Relaxed structures: Pnma Ir3Si4(100) on P63mc CdS(10-10)

4 cells of Ir3Si4(100) on 3 of CdS(10-10), with [011] along [0001]; the film is strained by +3.6% and −5.0% in the plane and +0.9% along its normal. The learned potential PET-MAD placed the film on the substrate, for up to three pairs of terminations. DFT then relaxed up to 6 Å on each side of the interface, with the rest of the substrate held and the rest of the film rigid, and the same atoms of each slab alone.

The interface (36 Cd, 48 Ir, 36 S and 64 Si atoms), relaxed in r2SCAN+rVV10:
184
Lattice="0 6.7608 0 -12.4477 0 0 0 0 53.76" pbc="T T F"
S -10.373 4.019 7.294
S -6.224 4.019 7.294
S -2.075 4.019 7.294
Cd -10.37 6.305 8.046
Cd -6.221 6.305 8.046
Cd -2.071 6.305 8.046
Cd -8.298 3.365 8.534
Cd -4.149 3.365 8.534
Cd 0 3.365 8.534
S -12.446 0.775 8.683
S -8.297 0.775 8.683
S -4.147 0.775 8.683
S -8.298 4.176 10.999
S -4.149 4.176 10.999
S 0 4.176 10.999
Cd -8.298 6.713 11.102
Cd -4.149 6.713 11.102
Cd 0 6.713 11.102
S -10.373 0.842 12.226
S -6.224 0.842 12.226
S -2.075 0.842 12.226
Cd -10.373 3.383 12.226
Cd -6.224 3.383 12.226
Cd -2.075 3.383 12.226
Cd -10.373 0.003 14.622
Cd -6.224 0.003 14.622
Cd -2.075 0.003 14.622
S -10.373 4.223 14.622
S -6.224 4.223 14.622
S -2.075 4.223 14.622
S -8.299 0.842 15.819
S -4.149 0.842 15.819
S 0 0.842 15.819
Cd -8.299 3.383 15.819
Cd -4.149 3.383 15.819
Cd 0 3.383 15.819
Cd -8.299 0.003 18.215
Cd -4.149 0.003 18.215
Cd 0 0.003 18.215
S -8.299 4.223 18.215
S -4.149 4.223 18.215
S 0 4.223 18.215
S -10.373 0.842 19.413
S -6.224 0.842 19.413
S -2.075 0.842 19.413
Cd -10.373 3.383 19.413
Cd -6.224 3.383 19.413
Cd -2.075 3.383 19.413
Cd -10.373 0.003 21.808
Cd -6.224 0.003 21.808
Cd -2.075 0.003 21.808
S -10.373 4.223 21.808
S -6.224 4.223 21.808
S -2.075 4.223 21.808
Cd -8.295 3.369 22.846
S -8.307 0.885 22.915
S -4.167 0.959 22.925
Cd -0.016 3.176 22.889
Cd -4.147 3.517 23.124
S -0.009 0.643 23.236
S -8.062 4.441 25.075
Cd -8.266 0.145 25.311
Cd -4.311 0.187 25.29
S -12.336 3.942 25.276
S -3.877 4.466 25.486
Cd -0.004 6.519 25.794
Cd -10.089 3.462 26.249
S -6.32 1.594 26.262
S -2.455 1.16 26.658
Cd -6.136 4.506 26.722
S -10.152 0.793 26.77
Cd -1.782 3.718 26.986
Si -6.536 1.854 28.367
Si -0.205 5.712 28.354
Si -3.154 0.65 28.637
Si -9.497 3.906 28.635
Si -9.758 0.373 28.973
Si -6.451 5.478 29.056
Si -3.496 3.794 29.265
Si -0.149 2.098 29.437
Ir -4.726 1.949 29.941
Ir -1.254 4.048 29.876
Ir -7.6 0.595 29.974
Ir -7.562 3.428 29.96
Ir -10.968 5.245 29.977
Ir -4.196 5.83 30.019
Ir -1.346 0.177 30.102
Ir -10.397 2.331 30.149
Si -8.631 5.419 30.888
Si -2.43 2.134 30.98
Si -5.496 3.982 30.984
Si -11.604 0.452 31.111
Si -5.545 0.415 31.652
Si -11.752 3.782 31.716
Si -2.414 5.496 31.748
Si -8.566 2.093 31.765
Ir -7.719 0.107 32.802
Ir -4.297 2.364 32.843
Ir -1.52 3.528 32.764
Ir -4.662 5.229 32.843
Ir -1.215 0.67 32.907
Ir -10.86 1.823 32.902
Ir -7.422 4.027 32.865
Ir -10.514 5.723 32.88
Si -3.434 0.352 33.427
Si -6.515 2.011 33.412
Si -9.63 3.712 33.422
Si -0.296 5.412 33.415
Si -9.517 0.515 34.441
Si -0.181 2.206 34.441
Si -3.293 3.896 34.441
Si -6.405 5.586 34.441
Si -4.692 1.68 35.21
Si -7.804 3.37 35.21
Si -10.915 5.06 35.21
Si -1.58 6.75 35.21
Ir -7.079 1.082 35.566
Ir -10.191 2.773 35.566
Ir -0.855 4.463 35.566
Ir -3.967 6.153 35.566
Ir -0.588 1.637 36.754
Ir -3.7 3.327 36.754
Ir -6.812 5.018 36.754
Ir -9.924 6.708 36.754
Si -2.977 1.037 37.111
Si -6.089 2.727 37.111
Si -9.201 4.417 37.111
Si -12.312 6.107 37.111
Si -7.492 0.513 37.879
Si -10.604 2.204 37.879
Si -1.268 3.894 37.879
Si -4.38 5.584 37.879
Si -1.151 0.701 38.88
Si -4.263 2.391 38.88
Si -7.375 4.082 38.88
Si -10.487 5.772 38.88
Ir -3.379 0.376 39.459
Ir -9.266 0.895 39.513
Ir -6.491 2.067 39.459
Ir -12.378 2.585 39.513
Ir -9.602 3.757 39.459
Ir -3.042 4.276 39.513
Ir -0.267 5.447 39.459
Ir -6.154 5.966 39.513
Si -11.506 0.617 40.571
Si -2.171 2.308 40.571
Si -5.282 3.998 40.571
Si -8.394 5.688 40.571
Si -5.28 0.615 41.259
Si -8.392 2.305 41.259
Si -11.504 3.995 41.259
Si -2.168 5.685 41.259
Ir -9.61 0.362 42.348
Ir -3.047 0.902 42.298
Ir -0.274 2.052 42.348
Ir -6.159 2.593 42.298
Ir -3.386 3.742 42.348
Ir -9.271 4.283 42.298
Ir -6.498 5.433 42.348
Ir -12.383 5.973 42.298
Si -7.376 0.698 42.953
Si -10.488 2.389 42.953
Si -1.152 4.079 42.953
Si -4.264 5.769 42.953
Si -1.298 0.481 43.963
Si -4.41 2.171 43.963
Si -7.522 3.861 43.963
Si -10.634 5.551 43.963
Si -9.203 1.054 44.709
Si -12.315 2.744 44.709
Si -2.979 4.435 44.709
Si -6.091 6.125 44.709
Ir -6.902 1.58 45.061
Ir -10.014 3.27 45.061
Ir -0.679 4.96 45.061
Ir -3.791 6.651 45.061
Ir -0.76 1.129 46.115
Ir -3.872 2.819 46.115
Ir -6.984 4.51 46.115
Ir -10.096 6.2 46.115
Si -10.951 1.567 46.519
Si -1.615 3.258 46.519
Si -4.727 4.948 46.519
Si -7.839 6.638 46.519

The strained slab of Pnma Ir3Si4(100) alone (48 Ir and 64 Si atoms), relaxed in r2SCAN+rVV10:
112
Lattice="0 6.7608 0 -12.4477 0 0 0 0 32" pbc="T T F"
Si -6.51 1.975 6.794
Si -0.285 5.358 6.796
Si -3.203 0.571 7.276
Si -9.425 3.95 7.277
Si -9.626 0.308 7.873
Si -0.184 2.036 7.905
Si -3.402 3.689 7.873
Si -6.408 5.416 7.904
Ir -4.734 1.843 8.522
Ir -10.957 5.222 8.523
Ir -1.303 0.066 8.56
Ir -7.427 0.587 8.574
Ir -10.434 2.317 8.636
Ir -7.525 3.446 8.559
Ir -1.203 3.968 8.574
Ir -4.21 5.698 8.636
Si -2.37 2.037 9.578
Si -8.593 5.417 9.578
Si -11.642 0.427 9.659
Si -5.418 3.808 9.659
Si -5.513 0.366 10.287
Si -8.563 2.053 10.317
Si -11.737 3.746 10.287
Si -2.34 5.434 10.317
Ir -7.73 0.07 11.402
Ir -10.832 1.78 11.428
Ir -4.276 2.305 11.443
Ir -1.506 3.45 11.402
Ir -4.608 5.161 11.429
Ir -10.5 5.685 11.443
Ir -1.174 0.61 11.452
Ir -7.398 3.991 11.452
Si -3.392 0.292 12.004
Si -6.502 1.968 12.007
Si -9.616 3.672 12.004
Si -0.278 5.349 12.007
Si -9.489 0.471 13.024
Si -0.154 2.161 13.024
Si -3.266 3.851 13.024
Si -6.378 5.541 13.024
Si -4.664 1.635 13.793
Si -7.776 3.325 13.793
Si -10.888 5.016 13.793
Si -1.552 6.706 13.793
Ir -7.051 1.038 14.149
Ir -10.163 2.728 14.149
Ir -0.827 4.418 14.149
Ir -3.939 6.108 14.149
Ir -0.561 1.593 15.338
Ir -3.673 3.283 15.338
Ir -6.785 4.973 15.338
Ir -9.896 6.663 15.338
Si -2.949 0.992 15.695
Si -6.061 2.682 15.695
Si -9.173 4.372 15.695
Si -12.285 6.063 15.695
Si -7.465 0.469 16.462
Si -10.576 2.159 16.462
Si -1.241 3.849 16.462
Si -4.353 5.539 16.462
Si -1.124 0.657 17.463
Si -4.236 2.347 17.463
Si -7.348 4.037 17.463
Si -10.459 5.727 17.463
Ir -3.351 0.332 18.042
Ir -6.463 2.022 18.042
Ir -9.575 3.712 18.042
Ir -0.239 5.402 18.042
Ir -9.238 0.851 18.096
Ir -12.35 2.541 18.096
Ir -3.014 4.231 18.096
Ir -6.126 5.921 18.096
Si -11.479 0.573 19.154
Si -2.143 2.263 19.154
Si -5.255 3.953 19.154
Si -8.367 5.643 19.154
Si -5.252 0.57 19.842
Si -8.364 2.26 19.842
Si -11.476 3.95 19.842
Si -2.14 5.641 19.842
Ir -9.582 0.317 20.931
Ir -3.019 0.858 20.881
Ir -0.246 2.008 20.931
Ir -6.131 2.548 20.881
Ir -3.358 3.698 20.931
Ir -9.243 4.238 20.881
Ir -6.47 5.388 20.931
Ir -12.355 5.928 20.881
Si -7.348 0.654 21.537
Si -10.46 2.344 21.537
Si -1.124 4.034 21.537
Si -4.236 5.724 21.537
Si -1.27 0.436 22.547
Si -4.382 2.126 22.547
Si -7.494 3.816 22.547
Si -10.606 5.507 22.547
Si -9.175 1.01 23.293
Si -12.287 2.7 23.293
Si -2.952 4.39 23.293
Si -6.064 6.08 23.293
Ir -6.875 1.535 23.644
Ir -9.987 3.226 23.644
Ir -0.651 4.916 23.644
Ir -3.763 6.606 23.644
Ir -0.733 1.085 24.698
Ir -3.845 2.775 24.698
Ir -6.957 4.465 24.698
Ir -10.069 6.155 24.698
Si -10.923 1.523 25.102
Si -1.587 3.213 25.102
Si -4.699 4.903 25.102
Si -7.811 6.593 25.102

The interface (36 Cd, 48 Ir, 36 S and 64 Si atoms), relaxed in r2SCAN+rVV10:
184
Lattice="0 6.7608 0 -12.4477 0 0 0 0 53.76" pbc="T T F"
S -10.373 4.019 7.293
S -6.224 4.019 7.293
S -2.075 4.019 7.293
Cd -10.37 6.305 8.045
Cd -6.221 6.305 8.045
Cd -2.071 6.305 8.045
Cd -8.298 3.365 8.533
Cd -4.149 3.365 8.533
Cd 0 3.365 8.533
S -12.446 0.775 8.682
S -8.297 0.775 8.682
S -4.147 0.775 8.682
S -8.298 4.176 10.999
S -4.149 4.176 10.999
S 0 4.176 10.999
Cd -8.298 6.713 11.101
Cd -4.149 6.713 11.101
Cd 0 6.713 11.101
S -10.373 0.842 12.225
S -6.224 0.842 12.225
S -2.075 0.842 12.225
Cd -10.373 3.383 12.225
Cd -6.224 3.383 12.225
Cd -2.075 3.383 12.225
Cd -10.373 0.003 14.621
Cd -6.224 0.003 14.621
Cd -2.075 0.003 14.621
S -10.373 4.223 14.621
S -6.224 4.223 14.621
S -2.075 4.223 14.621
S -8.299 0.842 15.819
S -4.149 0.842 15.819
S 0 0.842 15.819
Cd -8.299 3.383 15.819
Cd -4.149 3.383 15.819
Cd 0 3.383 15.819
Cd -8.299 0.003 18.214
Cd -4.149 0.003 18.214
Cd 0 0.003 18.214
S -8.299 4.223 18.214
S -4.149 4.223 18.214
S 0 4.223 18.214
S -10.373 0.842 19.412
S -6.224 0.842 19.412
S -2.075 0.842 19.412
Cd -10.373 3.383 19.412
Cd -6.224 3.383 19.412
Cd -2.075 3.383 19.412
Cd -10.373 0.003 21.808
Cd -6.224 0.003 21.808
Cd -2.075 0.003 21.808
S -10.373 4.223 21.808
S -6.224 4.223 21.808
S -2.075 4.223 21.808
S -0.012 0.971 22.788
Cd -4.146 3.358 22.943
S -8.271 0.808 23.046
S -4.161 0.839 22.979
Cd -12.441 3.483 23.044
Cd -8.3 3.36 23.119
Cd -0.155 0.162 25.137
S -3.982 4.275 25.263
S -0.153 4.411 25.407
Cd -4.261 6.758 25.367
Cd -8.253 6.757 25.509
S -8.263 4.205 25.736
S -10.44 1.288 25.873
S -2.163 1.232 26.235
Cd -5.842 3.378 26.627
S -6.203 0.833 26.745
Cd -2.092 3.946 27.072
Cd -11.155 5.063 27.278
Si -10.405 0.986 27.993
Si -8.383 3.965 28.103
Si -1.874 0.581 28.274
Si -5.03 5.483 28.61
Ir -12.171 0.117 29.24
Ir -6.193 0.775 29.309
Ir -6.203 3.621 29.327
Ir -2.814 5.428 29.292
Ir -9.44 5.841 29.265
Ir -8.907 2.063 29.38
Ir -2.855 2.624 29.508
Ir -0.258 4.202 29.601
Si -3.952 0.658 29.789
Si -0.647 2.047 29.79
Si -10.407 3.776 29.782
Si -7.26 5.594 29.814
Si -4.27 4.048 30.85
Si -10.363 0.678 30.869
Si -7.247 2.309 31.026
Si -1.157 5.854 31.059
Si -5.86 0.147 31.628
Si -9.005 5.158 31.634
Si -2.636 1.74 31.701
Si -12.071 3.479 31.718
Ir -3.529 6.266 32.047
Ir -0.252 1.161 32.089
Ir -9.727 2.905 32.088
Ir -6.573 4.644 32.056
Ir -9.937 0.035 33.235
Ir -3.658 3.384 33.214
Ir -6.839 1.77 33.27
Ir -0.627 5.101 33.269
Si -4.452 1.144 33.581
Si -1.311 2.806 33.599
Si -10.672 4.531 33.599
Si -7.571 6.224 33.579
Si -12.399 0.612 34.367
Si -9.287 2.302 34.367
Si -6.175 3.992 34.367
Si -3.063 5.682 34.367
Si -6.287 0.801 35.366
Si -3.175 2.491 35.366
Si -0.063 4.181 35.366
Si -9.399 5.871 35.366
Ir -4.058 0.475 35.947
Ir -0.946 2.166 35.947
Ir -10.281 3.856 35.947
Ir -7.17 5.546 35.947
Ir -10.623 0.992 36
Ir -7.511 2.682 36
Ir -4.399 4.372 36
Ir -1.287 6.062 36
Si -8.383 0.714 37.056
Si -5.271 2.404 37.056
Si -2.159 4.095 37.056
Si -11.495 5.785 37.056
Si -2.161 0.713 37.745
Si -11.497 2.404 37.745
Si -8.385 4.094 37.745
Si -5.273 5.784 37.745
Ir -4.403 0.991 38.804
Ir -1.292 2.681 38.804
Ir -10.627 4.371 38.804
Ir -7.515 6.061 38.804
Ir -10.285 0.476 38.858
Ir -7.173 2.167 38.858
Ir -4.061 3.857 38.858
Ir -0.95 5.547 38.858
Si -0.066 0.801 39.437
Si -9.401 2.491 39.437
Si -6.289 4.182 39.437
Si -3.177 5.872 39.437
Si -6.179 0.612 40.438
Si -3.067 2.303 40.438
Si -12.403 3.993 40.438
Si -9.291 5.683 40.438
Si -10.689 1.138 41.207
Si -7.577 2.828 41.207
Si -4.465 4.519 41.207
Si -1.353 6.209 41.207
Ir -3.731 0.047 41.562
Ir -0.619 1.738 41.562
Ir -9.955 3.428 41.562
Ir -6.843 5.118 41.562
Ir -6.628 1.22 42.733
Ir -3.516 2.911 42.733
Ir -0.404 4.601 42.733
Ir -9.74 6.291 42.733
Si -12.086 0.108 43.148
Si -8.975 1.798 43.148
Si -5.863 3.488 43.148
Si -2.751 5.178 43.148
Si -4.185 0.641 43.864
Si -1.073 2.331 43.864
Si -10.409 4.021 43.864
Si -7.297 5.712 43.864
Si -10.235 0.474 44.965
Si -7.123 2.164 44.965
Si -4.011 3.854 44.965
Si -0.899 5.544 44.965
Ir -5.943 0.204 45.411
Ir -12.432 0.793 45.414
Ir -2.831 1.894 45.411
Ir -9.32 2.483 45.414
Ir -12.167 3.584 45.411
Ir -6.208 4.173 45.414
Ir -9.055 5.275 45.411
Ir -3.096 5.864 45.414
Si -8.158 0.459 46.439
Si -5.046 2.15 46.439
Si -1.935 3.84 46.439
Si -11.27 5.53 46.439

The strained slab of Pnma Ir3Si4(100) alone (48 Ir and 64 Si atoms), relaxed in r2SCAN+rVV10:
112
Lattice="0 6.7608 0 -12.4477 0 0 0 0 32" pbc="T T F"
Si -2.014 0.656 6.934
Si -10.473 0.777 6.865
Si -8.206 3.863 6.981
Si -4.873 5.327 7.24
Ir -12.373 0.309 8.021
Ir -8.764 1.818 8.029
Ir -3.135 2.548 8.083
Ir -6.082 3.522 8.101
Ir -2.631 5.407 8.114
Ir -9.455 5.678 8.065
Ir -6.099 0.745 8.164
Si -0.828 2.44 8.204
Ir -12.25 4.442 8.247
Si -3.913 0.485 8.545
Si -10.206 3.521 8.451
Si -7.19 5.555 8.472
Si -10.409 0.614 9.538
Si -4.172 4.06 9.577
Si -7.228 2.284 9.763
Si -1.023 5.82 9.787
Si -2.636 1.839 10.32
Si -12.044 3.495 10.347
Si -5.784 0.034 10.383
Si -8.955 5.044 10.352
Ir -0.299 1.26 10.771
Ir -9.726 2.765 10.774
Ir -6.546 4.557 10.773
Ir -3.426 6.29 10.783
Ir -3.654 3.411 11.927
Ir -9.858 6.712 11.919
Ir -6.821 1.694 11.977
Ir -0.573 5.112 11.984
Si -4.41 1.149 12.28
Si -1.295 2.817 12.298
Si -10.637 4.474 12.288
Si -7.523 6.153 12.284
Si -12.359 0.582 13.069
Si -9.248 2.272 13.069
Si -6.136 3.963 13.069
Si -3.024 5.653 13.069
Si -6.247 0.771 14.069
Si -3.135 2.462 14.069
Si -0.024 4.152 14.069
Si -9.359 5.842 14.069
Ir -4.018 0.446 14.649
Ir -0.906 2.136 14.649
Ir -10.242 3.827 14.649
Ir -7.13 5.517 14.649
Ir -10.583 0.962 14.702
Ir -7.471 2.652 14.702
Ir -4.359 4.343 14.702
Ir -1.248 6.033 14.702
Si -8.344 0.685 15.758
Si -5.232 2.375 15.758
Si -2.12 4.065 15.758
Si -11.456 5.755 15.758
Si -2.121 0.684 16.448
Si -11.457 2.374 16.448
Si -8.345 4.065 16.448
Si -5.233 5.755 16.448
Ir -4.364 0.961 17.506
Ir -1.252 2.652 17.506
Ir -10.588 4.342 17.506
Ir -7.476 6.032 17.506
Ir -10.246 0.447 17.56
Ir -7.134 2.137 17.56
Ir -4.022 3.828 17.56
Ir -0.91 5.518 17.56
Si -0.026 0.772 18.139
Si -9.362 2.462 18.139
Si -6.25 4.152 18.139
Si -3.138 5.843 18.139
Si -6.139 0.583 19.14
Si -3.027 2.273 19.14
Si -12.363 3.964 19.14
Si -9.251 5.654 19.14
Si -10.65 1.109 19.909
Si -7.538 2.799 19.909
Si -4.426 4.489 19.909
Si -1.314 6.18 19.909
Ir -3.692 0.018 20.264
Ir -0.58 1.708 20.264
Ir -9.915 3.399 20.264
Ir -6.804 5.089 20.264
Ir -6.589 1.191 21.436
Ir -3.477 2.881 21.436
Ir -0.365 4.572 21.436
Ir -9.7 6.262 21.436
Si -12.047 0.079 21.85
Si -8.935 1.769 21.85
Si -5.823 3.459 21.85
Si -2.711 5.149 21.85
Si -4.146 0.612 22.566
Si -1.034 2.302 22.566
Si -10.37 3.992 22.566
Si -7.258 5.682 22.566
Si -10.196 0.444 23.667
Si -7.084 2.135 23.667
Si -3.972 3.825 23.667
Si -0.86 5.515 23.667
Ir -5.904 0.175 24.113
Ir -12.393 0.764 24.116
Ir -2.792 1.865 24.113
Ir -9.281 2.454 24.116
Ir -12.127 3.555 24.113
Ir -6.169 4.144 24.116
Ir -9.015 5.245 24.113
Ir -3.057 5.834 24.116
Si -8.119 0.43 25.141
Si -5.007 2.12 25.141
Si -1.895 3.811 25.141
Si -11.231 5.501 25.141

The interface (36 Cd, 48 Ir, 36 S and 64 Si atoms), relaxed in r2SCAN+rVV10:
184
Lattice="0 6.7608 0 -12.4477 0 0 0 0 53.76" pbc="T T F"
S -10.373 4.019 7.218
S -6.224 4.019 7.218
S -2.075 4.019 7.218
Cd -10.37 6.305 7.97
Cd -6.221 6.305 7.97
Cd -2.071 6.305 7.97
Cd -8.298 3.365 8.458
Cd -4.149 3.365 8.458
Cd 0 3.365 8.458
S -12.446 0.775 8.606
S -8.297 0.775 8.606
S -4.147 0.775 8.606
S -8.298 4.176 10.923
S -4.149 4.176 10.923
S 0 4.176 10.923
Cd -8.298 6.713 11.026
Cd -4.149 6.713 11.026
Cd 0 6.713 11.026
S -10.373 0.842 12.15
S -6.224 0.842 12.15
S -2.075 0.842 12.15
Cd -10.373 3.383 12.15
Cd -6.224 3.383 12.15
Cd -2.075 3.383 12.15
Cd -10.373 0.003 14.545
Cd -6.224 0.003 14.545
Cd -2.075 0.003 14.545
S -10.373 4.223 14.545
S -6.224 4.223 14.545
S -2.075 4.223 14.545
S -8.299 0.842 15.743
S -4.149 0.842 15.743
S 0 0.842 15.743
Cd -8.299 3.383 15.743
Cd -4.149 3.383 15.743
Cd 0 3.383 15.743
Cd -8.299 0.003 18.139
Cd -4.149 0.003 18.139
Cd 0 0.003 18.139
S -8.299 4.223 18.139
S -4.149 4.223 18.139
S 0 4.223 18.139
S -10.373 0.842 19.337
S -6.224 0.842 19.337
S -2.075 0.842 19.337
Cd -10.373 3.383 19.337
Cd -6.224 3.383 19.337
Cd -2.075 3.383 19.337
Cd -10.373 0.003 21.732
Cd -6.224 0.003 21.732
Cd -2.075 0.003 21.732
S -10.373 4.223 21.732
S -6.224 4.223 21.732
S -2.075 4.223 21.732
S -8.31 0.837 22.891
S -4.159 0.857 22.881
Cd -8.295 3.385 22.931
Cd -4.149 3.389 22.916
S -0.011 0.861 22.992
Cd -0.022 3.416 22.959
Cd -8.371 6.575 25.199
Cd -4.298 6.579 25.164
S -7.941 4.118 25.29
S -3.706 4.179 25.304
S -12.419 4.308 25.339
Cd -12.353 0.091 25.422
Cd -10.203 3.415 26.087
S -6.295 0.833 26.353
S -2.324 1.052 26.403
S -10.239 0.873 26.552
Cd -5.229 3.227 27.06
Cd -1.912 4.654 27.177
Si -6.537 6.443 28.236
Si -3.312 0.856 28.399
Si -0.144 2.572 28.511
Si -9.36 4.323 28.519
Ir -10.337 2.162 28.71
Ir -1.042 0.459 28.811
Ir -7.062 4.192 28.81
Ir -4.372 5.558 28.805
Ir -4.199 2.698 29.732
Ir -1.097 4.331 29.8
Ir -10.429 6.032 29.843
Ir -7.452 1.141 29.929
Si -5.138 0.555 30.183
Si -1.948 2.126 30.208
Si -11.222 3.836 30.216
Si -8.134 5.659 30.241
Si -9.875 1.638 30.956
Si -6.788 3.379 30.964
Si -3.666 5.034 30.956
Si -0.521 6.677 30.982
Si -3.81 1.895 31.906
Si -6.902 0.213 31.985
Si -0.68 3.531 31.955
Si -10.015 5.257 31.966
Ir -4.671 6.634 32.547
Ir -11.242 0.385 32.624
Ir -1.595 1.525 32.57
Ir -10.896 3.234 32.577
Ir -5.019 3.773 32.611
Ir -7.788 4.952 32.591
Ir -1.907 5.435 32.609
Ir -8.129 2.09 32.653
Si -2.787 3.464 33.644
Si -12.118 5.161 33.648
Si -9.013 0.11 33.664
Si -5.887 1.803 33.66
Si -2.79 0.108 34.361
Si -12.126 1.799 34.361
Si -9.014 3.489 34.361
Si -5.902 5.179 34.361
Ir -5.033 0.386 35.419
Ir -1.921 2.076 35.419
Ir -11.257 3.766 35.419
Ir -8.145 5.456 35.419
Ir -7.803 1.562 35.473
Ir -4.691 3.252 35.473
Ir -1.579 4.942 35.473
Ir -10.915 6.632 35.473
Si -0.695 0.196 36.052
Si -10.03 1.887 36.052
Si -6.918 3.577 36.052
Si -3.807 5.267 36.052
Si -6.808 0.007 37.053
Si -3.696 1.698 37.053
Si -0.584 3.388 37.053
Si -9.92 5.078 37.053
Si -11.318 0.533 37.822
Si -8.206 2.224 37.822
Si -5.094 3.914 37.822
Si -1.982 5.604 37.822
Ir -1.258 1.131 38.178
Ir -10.594 2.821 38.178
Ir -7.482 4.511 38.178
Ir -4.37 6.201 38.178
Ir -7.215 0.576 39.367
Ir -4.103 2.266 39.367
Ir -0.991 3.956 39.367
Ir -10.327 5.646 39.367
Si -9.603 1.176 39.724
Si -6.491 2.867 39.724
Si -3.379 4.557 39.724
Si -0.267 6.247 39.724
Si -4.783 0.01 40.491
Si -1.671 1.7 40.491
Si -11.007 3.39 40.491
Si -7.895 5.08 40.491
Si -7.77 1.526 41.505
Si -4.658 3.217 41.505
Si -1.546 4.907 41.505
Si -10.882 6.597 41.505
Ir -0.657 0.162 42.065
Ir -3.443 1.313 42.084
Ir -9.993 1.852 42.065
Ir -0.331 3.003 42.084
Ir -6.881 3.542 42.065
Ir -9.667 4.693 42.084
Ir -3.769 5.232 42.065
Ir -6.555 6.383 42.084
Si -5.685 1.601 43.197
Si -2.573 3.291 43.197
Si -11.909 4.982 43.197
Si -8.797 6.672 43.197
Si -11.959 1.651 43.915
Si -8.847 3.341 43.915
Si -5.735 5.031 43.915
Si -2.623 6.721 43.915
Ir -6.927 0.207 44.91
Ir -9.739 1.355 44.928
Ir -3.815 1.897 44.91
Ir -6.627 3.045 44.928
Ir -0.703 3.588 44.91
Ir -3.515 4.735 44.928
Ir -10.039 5.278 44.91
Ir -0.404 6.425 44.928
Si -1.596 1.585 45.611
Si -10.932 3.275 45.611
Si -7.82 4.965 45.611
Si -4.708 6.655 45.611
Si -7.896 1.676 46.492
Si -4.784 3.366 46.492
Si -1.673 5.057 46.492
Si -11.008 6.747 46.492

The strained slab of Pnma Ir3Si4(100) alone (48 Ir and 64 Si atoms), relaxed in r2SCAN+rVV10:
112
Lattice="0 6.7608 0 -12.4477 0 0 0 0 32" pbc="T T F"
Si -12.399 2.939 6.871
Si -6.174 6.316 6.871
Si -2.873 0.908 7.085
Si -9.102 4.292 7.084
Ir -0.534 0.743 7.391
Ir -10.216 2.258 7.401
Ir -6.763 4.123 7.391
Ir -3.99 5.637 7.401
Ir -3.877 2.736 8.388
Ir -10.104 6.118 8.389
Ir -7.088 1.122 8.481
Ir -0.866 4.503 8.482
Si -4.773 0.575 8.773
Si -1.584 2.258 8.786
Si -10.998 3.957 8.773
Si -7.81 5.64 8.786
Si -0.177 0 9.544
Si -9.548 1.685 9.534
Si -6.401 3.381 9.543
Si -3.324 5.064 9.535
Si -3.453 1.925 10.512
Si -9.677 5.306 10.512
Si -6.572 0.232 10.552
Si -0.348 3.612 10.552
Ir -10.569 3.295 11.144
Ir -7.454 4.971 11.15
Ir -4.346 6.675 11.144
Ir -10.889 0.437 11.22
Ir -1.23 1.59 11.15
Ir -7.8 2.119 11.215
Ir -4.666 3.817 11.22
Ir -1.576 5.499 11.216
Si -8.67 0.138 12.235
Si -5.553 1.842 12.231
Si -2.447 3.518 12.235
Si -11.777 5.223 12.231
Si -2.456 0.16 12.946
Si -11.791 1.851 12.946
Si -8.68 3.541 12.946
Si -5.568 5.231 12.946
Ir -4.698 0.438 14.004
Ir -1.586 2.128 14.004
Ir -10.922 3.818 14.004
Ir -7.81 5.508 14.004
Ir -7.468 1.613 14.058
Ir -4.356 3.304 14.058
Ir -1.244 4.994 14.058
Ir -10.58 6.684 14.058
Si -0.36 0.248 14.637
Si -9.696 1.938 14.637
Si -6.584 3.629 14.637
Si -3.472 5.319 14.637
Si -6.474 0.059 15.638
Si -3.362 1.749 15.638
Si -0.25 3.44 15.638
Si -9.585 5.13 15.638
Si -10.984 0.585 16.407
Si -7.872 2.275 16.407
Si -4.76 3.966 16.407
Si -1.648 5.656 16.407
Ir -0.923 1.183 16.763
Ir -10.259 2.873 16.763
Ir -7.147 4.563 16.763
Ir -4.035 6.253 16.763
Ir -6.88 0.628 17.951
Ir -3.769 2.318 17.951
Ir -0.657 4.008 17.951
Ir -9.992 5.698 17.951
Si -9.269 1.228 18.309
Si -6.157 2.918 18.309
Si -3.045 4.609 18.309
Si -12.381 6.299 18.309
Si -4.449 0.061 19.076
Si -1.337 1.752 19.076
Si -10.672 3.442 19.076
Si -7.561 5.132 19.076
Si -7.436 1.578 20.09
Si -4.324 3.268 20.09
Si -1.212 4.959 20.09
Si -10.548 6.649 20.09
Ir -0.322 0.214 20.65
Ir -3.108 1.364 20.669
Ir -9.658 1.904 20.65
Ir -12.444 3.055 20.669
Ir -6.546 3.594 20.65
Ir -9.332 4.745 20.669
Ir -3.434 5.284 20.65
Ir -6.22 6.435 20.669
Si -5.35 1.653 21.782
Si -2.239 3.343 21.782
Si -11.574 5.033 21.782
Si -8.462 6.724 21.782
Si -2.289 0.013 22.5
Si -11.625 1.703 22.5
Si -8.513 3.393 22.5
Si -5.401 5.083 22.5
Ir -6.592 0.259 23.495
Ir -9.405 1.407 23.513
Ir -3.48 1.949 23.495
Ir -6.293 3.097 23.513
Ir -0.368 3.639 23.495
Ir -3.181 4.787 23.513
Ir -9.704 5.33 23.495
Ir -0.069 6.477 23.513
Si -1.262 1.636 24.196
Si -10.598 3.326 24.196
Si -7.486 5.017 24.196
Si -4.374 6.707 24.196
Si -10.674 0.038 25.077
Si -7.562 1.728 25.077
Si -4.45 3.418 25.077
Si -1.338 5.108 25.077
